Relaxed point defects in Ba3PtGa2 (Pnma)

Each is one defect in a periodic cell, named by the atoms that it adds and removes. Nearby atoms may have rearranged, and its site needn't be the most stable one. Unless it was free, the lattice is the bulk crystal's, which may come from another functional.

One Ga vacancy (Ba36Ga23Pt12, net moment 0.4 μB), relaxed in r2SCAN:
71
Lattice="-13.1309 0 0 -13.1309 0 -13.7581 -26.2617 -13.8218 0" pbc="T T T"
Ga -35.645 -8.164 -13.493
Ga -22.515 -3.354 -13.493
Ba -40.871 -12.67 -12.985
Ba -40.766 -8.021 -13.007
Ba -27.635 -3.497 -13.007
Ba -44.8 -12.67 -12.117
Ba -31.79 -8.091 -12.128
Ba -18.659 -3.427 -12.128
Pt -37.617 -8.061 -11.874
Pt -24.486 -3.457 -11.874
Pt -38.024 -12.67 -11.604
Ga -25.46 -5.759 -11.252
Ga -38.7 -10.264 -11.189
Ga -25.569 -1.255 -11.189
Ba -35.443 -10.529 -11.099
Ba -22.167 -5.759 -11.085
Ba -22.312 -0.989 -11.099
Ba -41.951 -10.339 -9.624
Ba -28.751 -5.759 -9.634
Ba -15.69 -1.179 -9.624
Ga -32.041 -5.759 -9.467
Ga -32.116 -10.374 -9.447
Ga -18.985 -1.145 -9.447
Pt -44.272 -12.67 -8.829
Pt -31.11 -8.069 -8.832
Pt -17.979 -3.449 -8.832
Ba -38.44 -12.67 -8.514
Ba -25.205 -8.034 -8.547
Ba -25.205 -3.484 -8.547
Ba -34.246 -12.67 -7.692
Ba -34.222 -8.064 -7.748
Ba -21.091 -3.454 -7.748
Ga -42.27 -12.67 -7.181
Ga -29.126 -8.054 -7.167
Ga -15.995 -3.464 -7.167
Ga -36.485 -10.334 -6.661
Ga -10.223 -1.184 -6.661
Ga -23.317 -5.759 -6.582
Ba -18.252 -5.759 -6.156
Ba -31.403 -10.368 -6.137
Ba -18.272 -1.15 -6.137
Ba -27.261 -10.355 -5.208
Ba -27.213 -5.759 -5.223
Ba -14.13 -1.163 -5.208
Pt -34.485 -10.364 -5.026
Pt -21.334 -5.759 -4.992
Pt -8.223 -1.154 -5.026
Ga -33.563 -12.67 -4.352
Ga -20.38 -8.049 -4.424
Ga -20.38 -3.47 -4.424
Ba -36.866 -12.67 -4.31
Ba -23.664 -8.114 -4.135
Ba -10.533 -3.405 -4.135
Ba -30.202 -12.67 -2.792
Ba -30.171 -8.031 -2.831
Ba -17.04 -3.487 -2.831
Ga -26.895 -12.67 -2.527
Ga -26.881 -8.075 -2.526
Ga -13.751 -3.443 -2.526
Pt -27.844 -10.355 -1.905
Pt -14.72 -5.759 -1.944
Pt -14.714 -1.163 -1.905
Ba -33.685 -10.275 -1.79
Ba -7.423 -1.244 -1.79
Ba -20.625 -5.759 -1.717
Ba -24.718 -5.759 -0.821
Ba -24.786 -10.5 -0.694
Ba -11.655 -1.018 -0.694
Ga -29.893 -10.321 -0.361
Ga -3.631 -1.197 -0.361
Ga -16.781 -5.759 -0.345
